Relaxed structures from a DFT study of Pd on Ti's site in Ti (P63/mmc)

They can include metastable forms and reference structures, such as a clean host or a free molecule. Learned potentials proposed many of the starting structures, and made any amorphous part.

A periodic cell (PdTi95), relaxed in PBEsol:
96
Lattice="11.6032 0 0 -5.8016 10.0487 0 0 0 13.7671" pbc="T T T"
Pd 0.003 1.676 1.143
Ti 2.9 1.733 1.143
Ti 5.807 1.677 1.141
Ti 8.71 1.733 1.141
Ti -1.493 4.155 1.142
Ti 1.502 4.157 1.141
Ti 4.358 4.188 1.142
Ti 7.254 4.191 1.142
Ti -2.897 6.7 1.143
Ti 0.002 6.666 1.143
Ti 2.905 6.7 1.142
Ti 5.803 6.698 1.141
Ti -4.399 9.186 1.142
Ti -1.476 9.231 1.142
Ti 1.482 9.228 1.143
Ti 4.406 9.19 1.143
Ti 1.441 0.842 3.421
Ti 4.35 0.841 3.432
Ti 7.261 0.84 3.432
Ti 10.167 0.848 3.424
Ti 0.006 3.338 3.423
Ti 5.805 3.357 3.434
Ti -1.447 5.855 3.433
Ti 1.452 5.859 3.432
Ti 4.36 5.859 3.434
Ti 7.248 5.861 3.434
Ti -2.9 8.379 3.433
Ti 0.002 8.375 3.409
Ti 2.909 8.38 3.432
Ti 2.927 3.364 3.466
Ti 8.683 3.364 3.465
Ti 5.804 8.348 3.465
Ti 0.006 1.677 5.658
Ti 2.894 1.666 5.732
Ti 5.805 1.68 5.724
Ti 8.715 1.667 5.732
Ti -1.434 4.183 5.733
Ti 1.441 4.187 5.733
Ti 4.357 4.189 5.738
Ti 7.253 4.191 5.738
Ti -2.901 6.698 5.723
Ti 0.002 6.709 5.725
Ti 2.907 6.7 5.724
Ti 5.805 6.698 5.738
Ti -4.344 9.225 5.732
Ti -1.438 9.209 5.726
Ti 1.447 9.207 5.724
Ti 4.352 9.227 5.732
Ti 1.443 0.844 8.026
Ti 4.355 0.837 8.025
Ti 7.254 0.834 8.025
Ti 10.169 0.847 8.026
Ti 0.005 3.337 8.026
Ti 5.806 3.346 8.025
Ti 2.904 3.35 8.026
Ti 8.704 3.351 8.026
Ti -1.445 5.864 8.026
Ti 1.452 5.866 8.026
Ti 4.35 5.865 8.025
Ti 7.26 5.866 8.026
Ti -2.893 8.376 8.026
Ti 0.004 8.375 8.025
Ti 2.903 8.377 8.026
Ti 5.806 8.375 8.027
Ti 2.894 1.666 10.321
Ti 5.806 1.68 10.328
Ti 8.716 1.665 10.32
Ti -1.434 4.183 10.319
Ti 1.44 4.186 10.321
Ti 4.357 4.189 10.313
Ti 7.252 4.19 10.313
Ti -2.901 6.697 10.327
Ti 0.002 6.709 10.327
Ti 2.908 6.699 10.328
Ti 5.804 6.697 10.313
Ti -4.343 9.225 10.321
Ti -1.438 9.208 10.328
Ti 1.446 9.206 10.327
Ti 4.351 9.227 10.32
Ti 0.005 1.675 10.392
Ti 1.442 0.844 12.631
Ti 4.349 0.841 12.618
Ti 7.261 0.838 12.618
Ti 10.169 0.848 12.628
Ti 0.005 3.337 12.629
Ti 2.927 3.364 12.587
Ti 5.806 3.359 12.617
Ti 8.682 3.364 12.586
Ti -1.447 5.855 12.618
Ti 1.452 5.859 12.619
Ti 4.36 5.858 12.616
Ti 7.249 5.861 12.617
Ti 5.804 8.349 12.587
Ti -2.9 8.377 12.618
Ti 0.003 8.375 12.642
Ti 2.91 8.38 12.619
